Relaxed structures from a DFT study of these cases:
- the reaction HfBr2* + F* + HBr(g) → HfBr3* + HF(g) at a top Hf atom (originally bonded to already come out onto the surface, 6.3 Å from its site, and has 6 F) on fluorinated monoclinic HfO2(-111), with 18.3 F per nm²
- the reaction HfBr3* + F* → Hf vacancy + HfFBr3(g) at a top Hf atom (originally bonded to already come out onto the surface, 6.3 Å from its site, and has 6 F) on fluorinated monoclinic HfO2(-111), with 18.3 F per nm²
- the reaction Hf* + 4 F* → Hf vacancy + HfF4(g) at a top Hf atom (originally bonded to already come out onto the surface, 6.3 Å from its site, and has 6 F) on fluorinated monoclinic HfO2(-111), with 18.3 F per nm²
- the reaction Hf* + 4 F* + 3 HBr(g) → Hf vacancy + HfFBr3(g) + 3 HF(g) at a top Hf atom (originally bonded to already come out onto the surface, 6.3 Å from its site, and has 6 F) on fluorinated monoclinic HfO2(-111), with 18.3 F per nm²
- the reaction HfBr2* + F* + SiBr4(g) → HfBr3* + SiFBr3(g) at a top Hf atom (originally bonded to already come out onto the surface, 6.3 Å from its site, and has 6 F) on fluorinated monoclinic HfO2(-111), with 18.3 F per nm²
- the reaction Hf* + 4 F* + 3 SiBr4(g) → Hf vacancy + HfFBr3(g) + 3 SiFBr3(g) at a top Hf atom (originally bonded to already come out onto the surface, 6.3 Å from its site, and has 6 F) on fluorinated monoclinic HfO2(-111), with 18.3 F per nm²
- a top Hf atom (originally bonded to already come out onto the surface, 6.3 Å from its site, and has 6 F) carrying 2 Br (the surface has 2 F fewer) on fluorinated monoclinic HfO2(-111), with 18.3 F per nm²
- a top Hf atom (originally bonded to already come out onto the surface, 6.3 Å from its site, and has 6 F) carrying 3 Br (the surface has 3 F fewer) on fluorinated monoclinic HfO2(-111), with 18.3 F per nm²

They can include metastable forms and reference structures, such as a clean host or a free molecule. Learned potentials proposed many of the starting structures, and made any amorphous part.

A slab (Br3F45Hf36O48), relaxed in r2SCAN+rVV10 with the first 48 atoms held:
132
Lattice="11.8704 0 0 -4.9449 11.0328 0 0 0 30" pbc="T T F"
F 9.338 1.95 6.002
F 3.736 5.632 6
F -1.868 9.308 6
F 6.496 1.331 6.55
F 0.893 5.012 6.549
F 7.156 8.689 6.55
F 2.478 2.904 6.79
F 8.741 6.584 6.793
F 3.136 10.257 6.793
F -0.059 2.375 6.91
F 6.208 6.051 6.912
F 0.603 9.726 6.913
F 7.902 3.656 7.112
F 2.297 7.333 7.113
F -3.308 11.009 7.113
F 10.588 0.273 7.436
F 4.982 3.952 7.436
F -0.624 7.63 7.437
O 4.238 0.622 7.831
Hf 9.644 2.478 7.787
O -1.368 4.301 7.831
Hf 4.039 6.155 7.787
O 4.898 7.978 7.832
Hf -1.566 9.832 7.787
Hf 6.326 0.195 8.047
Hf 0.721 3.875 8.045
Hf 6.986 7.552 8.046
Hf 3.796 2.488 8.232
Hf -1.809 6.166 8.234
Hf 4.457 9.844 8.233
F 8.348 0.873 8.5
F 2.743 4.551 8.499
F -2.862 8.229 8.502
Hf 0.484 0.349 8.714
Hf 6.749 4.027 8.713
Hf 1.143 7.705 8.713
F 1.806 2.053 8.871
O 5.873 2.157 8.941
F 8.072 5.729 8.873
O 0.267 5.835 8.941
F 2.467 9.407 8.875
O 6.533 9.512 8.942
O -0.677 2.062 9.205
O 5.588 5.74 9.205
O -0.017 9.419 9.206
O 8.494 3.226 9.455
O 2.889 6.904 9.455
O -2.716 10.583 9.456
O 3.778 2.893 10.174
O -1.807 6.594 10.173
O 4.467 10.264 10.181
O 6.587 0.175 10.437
O 0.959 3.819 10.467
O 7.288 7.571 10.522
O 0.223 0.262 10.808
O 6.488 3.938 10.812
O 0.854 7.64 10.787
Hf 5.495 1.973 11.05
Hf -0.109 5.638 11.089
Hf 6.158 9.328 11.106
Hf -0.304 2.297 11.247
O 4.89 7.771 11.225
Hf 0.355 9.658 11.221
O 4.213 0.423 11.301
O -1.398 4.072 11.348
Hf 5.975 5.986 11.302
O 4.04 5.365 11.515
Hf 2.918 7.136 11.505
Hf -2.673 10.864 11.539
O 9.625 1.676 11.564
Hf 8.52 3.475 11.555
O -1.563 9.063 11.598
Hf 8.348 0.104 11.736
Hf 2.727 3.839 11.765
Hf -2.856 7.468 11.761
O 8.018 5.544 12.047
O 2.337 9.23 12.039
O 1.715 1.852 12.1
O 1.661 5.606 12.111
O 7.193 1.849 12.27
O -3.952 9.315 12.371
O 4.514 2.937 12.595
O -1.184 6.518 12.625
O 5.117 10.221 12.653
F -0.295 2.485 13.352
O 5.903 6.126 13.388
F 0.417 10.085 13.358
O 3.492 7.513 13.521
O 8.589 3.574 13.634
O 2.664 0.027 13.679
O 2.426 3.637 13.881
O -3.22 7.336 13.896
F 0.753 7.637 13.882
O 3.051 10.975 13.903
Hf 2.238 9.021 14.126
Hf 1.424 1.709 14.213
F 0.136 5.079 14.242
Hf 7.694 5.343 14.156
O 0.194 0.083 14.442
Hf 7.522 1.99 14.544
Hf 4.529 3.168 14.527
F 6.148 8.655 14.46
Hf -1.116 6.858 14.585
Hf -3.483 9.358 14.564
Hf 5.175 10.626 14.635
O 5.5 1.334 14.689
O 6.409 3.762 14.721
F 9.675 1.515 14.889
Hf 4.768 6.835 14.992
O -1.458 8.823 14.95
O 3.948 5.028 15.307
Hf -0.688 10.793 15.313
F -2.434 5.495 15.385
F 3.844 9.155 15.406
F 3.193 1.843 15.501
Hf 1.785 5.038 15.505
F 0.87 2.996 15.701
F 6.679 6.157 15.731
F 2.546 7.003 15.703
F 1.082 9.656 15.678
F -2.706 10.693 16.019
F 0.152 6.399 16.158
F 7.738 8.647 16.345
F 7.655 1.803 16.424
F 5.704 10.29 16.585
F 5.129 7.651 16.818
F 4.519 0.101 17.137
F 1.999 4.621 17.307
Hf 6.399 8.89 18.097
Br 7.424 6.845 19.046
Br -4 10.653 19.009
Br 4.387 9.236 19.482

A slab (Br3F45Hf36O48), relaxed in r2SCAN+rVV10 with the first 48 atoms held:
132
Lattice="11.8704 0 0 -4.9449 11.0328 0 0 0 30" pbc="T T F"
F 9.338 1.95 6.002
F 3.736 5.632 6
F -1.868 9.308 6
F 6.496 1.331 6.55
F 0.893 5.012 6.549
F 7.156 8.689 6.55
F 2.478 2.904 6.79
F 8.741 6.584 6.793
F 3.136 10.257 6.793
F -0.059 2.375 6.91
F 6.208 6.051 6.912
F 0.603 9.726 6.913
F 7.902 3.656 7.112
F 2.297 7.333 7.113
F -3.308 11.009 7.113
F 10.588 0.273 7.436
F 4.982 3.952 7.436
F -0.624 7.63 7.437
O 4.238 0.622 7.831
Hf 9.644 2.478 7.787
O -1.368 4.301 7.831
Hf 4.039 6.155 7.787
O 4.898 7.978 7.832
Hf -1.566 9.832 7.787
Hf 6.326 0.195 8.047
Hf 0.721 3.875 8.045
Hf 6.986 7.552 8.046
Hf 3.796 2.488 8.232
Hf -1.809 6.166 8.234
Hf 4.457 9.844 8.233
F 8.348 0.873 8.5
F 2.743 4.551 8.499
F -2.862 8.229 8.502
Hf 0.484 0.349 8.714
Hf 6.749 4.027 8.713
Hf 1.143 7.705 8.713
F 1.806 2.053 8.871
O 5.873 2.157 8.941
F 8.072 5.729 8.873
O 0.267 5.835 8.941
F 2.467 9.407 8.875
O 6.533 9.512 8.942
O -0.677 2.062 9.205
O 5.588 5.74 9.205
O -0.017 9.419 9.206
O 8.494 3.226 9.455
O 2.889 6.904 9.455
O -2.716 10.583 9.456
O 3.78 2.893 10.174
O -1.805 6.597 10.171
O 4.467 10.267 10.182
O 6.589 0.173 10.44
O 0.96 3.817 10.466
O 7.286 7.576 10.519
O 0.223 0.262 10.809
O 6.488 3.936 10.813
O 0.855 7.641 10.788
Hf 5.497 1.972 11.05
Hf -0.109 5.638 11.088
Hf 6.156 9.33 11.108
Hf -0.303 2.297 11.246
O 4.886 7.774 11.219
Hf 0.357 9.658 11.224
O 4.213 0.423 11.302
O -1.4 4.073 11.338
Hf 5.973 5.991 11.299
Hf 8.521 3.475 11.55
O 4.042 5.364 11.515
Hf 2.917 7.135 11.506
Hf -2.672 10.863 11.54
O 9.627 1.675 11.566
O -1.561 9.064 11.599
Hf 8.352 0.097 11.744
Hf 2.729 3.838 11.763
Hf -2.855 7.472 11.758
O 8.015 5.551 12.036
O 2.337 9.228 12.049
O 1.723 1.849 12.099
O 1.661 5.604 12.108
O 7.196 1.842 12.273
O -3.952 9.315 12.373
O 4.516 2.935 12.598
O -1.185 6.518 12.624
O 5.109 10.206 12.661
F -0.273 2.523 13.342
O 5.903 6.158 13.385
F 0.42 10.089 13.363
O 3.485 7.499 13.519
O 8.578 3.591 13.62
O 2.665 0.025 13.689
O 2.432 3.641 13.882
O -3.216 7.34 13.888
F 0.752 7.642 13.884
O 3.048 10.962 13.926
Hf 7.694 5.354 14.142
Hf 2.244 9.016 14.136
Hf 1.425 1.713 14.209
F 0.142 5.087 14.238
O 0.192 0.091 14.418
Hf 7.521 2 14.533
Hf 4.528 3.172 14.53
F 6.186 8.697 14.531
Hf -1.115 6.861 14.583
Hf -3.486 9.358 14.571
Hf 5.173 10.655 14.648
O 5.501 1.341 14.703
F 9.679 1.559 14.74
O 6.406 3.772 14.716
Hf 4.764 6.848 15.001
O -1.455 8.827 14.953
O 3.949 5.041 15.303
Hf -0.694 10.795 15.318
F -2.434 5.494 15.371
F 3.901 9.103 15.386
F 3.186 1.841 15.5
Hf 1.787 5.039 15.504
F 0.868 3.001 15.697
F 6.673 6.169 15.709
F 2.541 7.014 15.712
F 1.084 9.661 15.686
F -2.732 10.681 16.034
F 0.151 6.388 16.16
F 7.828 8.517 16.35
F 7.724 1.81 16.405
F 5.156 7.589 16.877
F 4.5 0.124 17.139
F 2.019 4.604 17.302
Br 5.622 10.764 17.251
Hf 6.727 8.294 18.23
Br 7.622 6.026 18.697
Br -3.413 9.676 19.34
F 5.36 8.403 19.501
